Relaxed crystal structures

Ca2Ni3Cu (R-3m), relaxed in r2SCAN:
{"group": "R-3m", "cell": {"a": 5.087, "c": 12.387}, "sites": [["Ca", "6c", 0, 0, 0.376], ["Cu", "3a", 0, 0, 0], ["Ni", "9d", 0.5, 0, 0.5]]}

La2Ni3Ir (R-3m), relaxed in r2SCAN:
{"group": "R-3m", "cell": {"a": 5.186, "c": 13.077}, "sites": [["La", "6c", 0, 0, 0.3758], ["Ir", "3a", 0, 0, 0], ["Ni", "9d", 0.5, 0, 0.5]]}

CaScNi4 (F-43m), relaxed in r2SCAN:
{"group": "F-43m", "cell": {"a": 6.974}, "sites": [["Sc", "4a", 0, 0, 0], ["Ca", "4c", 0.25, 0.25, 0.25], ["Ni", "16e", 0.6255, 0.6255, 0.6255]]}

Y2Ni3Ir (R-3m), relaxed in r2SCAN:
{"group": "R-3m", "cell": {"a": 5.044, "c": 12.874}, "sites": [["Y", "6c", 0, 0, 0.3768], ["Ir", "3a", 0, 0, 0], ["Ni", "9d", 0.5, 0, 0.5]]}

La2Ni3Rh (R-3m), relaxed in PBE:
{"group": "R-3m", "cell": {"a": 5.191, "c": 13.29}, "sites": [["La", "6c", 0, 0, 0.3766], ["Rh", "3a", 0, 0, 0], ["Ni", "9d", 0.5, 0, 0.5]]}
